Relaxed structures: I4/mmm Pt2Si(101) on Fm-3m ThO2(111)

1 cell of Pt2Si(101) on 1 of ThO2(111), with [1-1-1] along [10-1]; the film is strained by +0.4% and −4.1% in the plane and +2.2% along its normal. The learned potential PET-MAD placed the film on the substrate, for up to three pairs of terminations. DFT then relaxed up to 6 Å on each side of the interface, with the rest of the substrate held and the rest of the film rigid, and the same atoms of each slab alone.

The interface (12 O, 8 Pt, 4 Si and 6 Th atoms), relaxed in r2SCAN+rVV10:
30
Lattice="3.9524 0 0 -1.9762 3.4229 0 0 0 44.8" pbc="T T F"
O 3.948 0.001 6.91
Th 1.973 1.14 7.646
O -0.001 2.284 8.486
O 1.976 1.141 9.997
Th -0.002 2.282 10.815
O 0 0 11.631
O 0 2.282 13.245
Th 0 0 14.052
O 1.976 1.141 14.858
O 0 0 16.472
Th 1.976 1.141 17.279
O 0 2.282 18.086
O 1.979 1.145 19.699
Th 0.004 2.287 20.506
O 0.006 0.007 21.326
O 0.008 2.293 22.884
Th 0.011 0.011 23.706
O 1.986 1.163 24.38
Pt 2.029 0.484 26.508
Si 2.029 2.826 27.273
Pt 0.054 1.711 28.159
Pt 2.048 2.875 29.788
Si 0.08 1.742 30.626
Pt 2.062 0.612 31.464
Pt 0.193 1.815 33.122
Si 2.171 0.675 33.961
Pt 2.181 2.963 34.8
Pt 2.185 0.685 36.403
Si 2.184 2.968 37.373
Pt 0.208 1.828 37.94

The slab of Fm-3m ThO2(111) alone (12 O and 6 Th atoms), relaxed in r2SCAN+rVV10:
18
Lattice="3.9524 0 0 -1.9762 3.4229 0 0 0 30.72" pbc="T T F"
O 3.948 0.001 6.604
Th 1.973 1.14 7.34
O -0.001 2.284 8.181
O 1.976 1.141 9.691
Th -0.002 2.282 10.509
O 0 0 11.326
O 0 2.282 12.939
Th 0 0 13.746
O 1.976 1.141 14.553
O 0 0 16.166
Th 1.976 1.141 16.973
O 0 2.282 17.78
O 1.977 1.141 19.396
Th 0 2.282 20.205
O 0.001 0 21.029
O 0.001 2.281 22.575
Th -1.975 3.422 23.398
O 1.977 1.14 24.155

The strained slab of I4/mmm Pt2Si(101) alone (8 Pt and 4 Si atoms), relaxed in r2SCAN+rVV10:
12
Lattice="3.9524 0 0 -1.9762 3.4229 0 0 0 25.6" pbc="T T F"
Pt 2.088 0.645 7.151
Si 2.088 2.929 7.733
Pt 0.113 1.788 8.674
Pt 2.095 2.934 10.283
Si 0.117 1.795 11.131
Pt 2.093 0.655 11.972
Pt 0.223 1.859 13.63
Si 2.202 0.719 14.469
Pt 2.212 3.006 15.308
Pt 2.215 0.729 16.91
Si -1.738 3.012 17.88
Pt 0.238 1.871 18.447
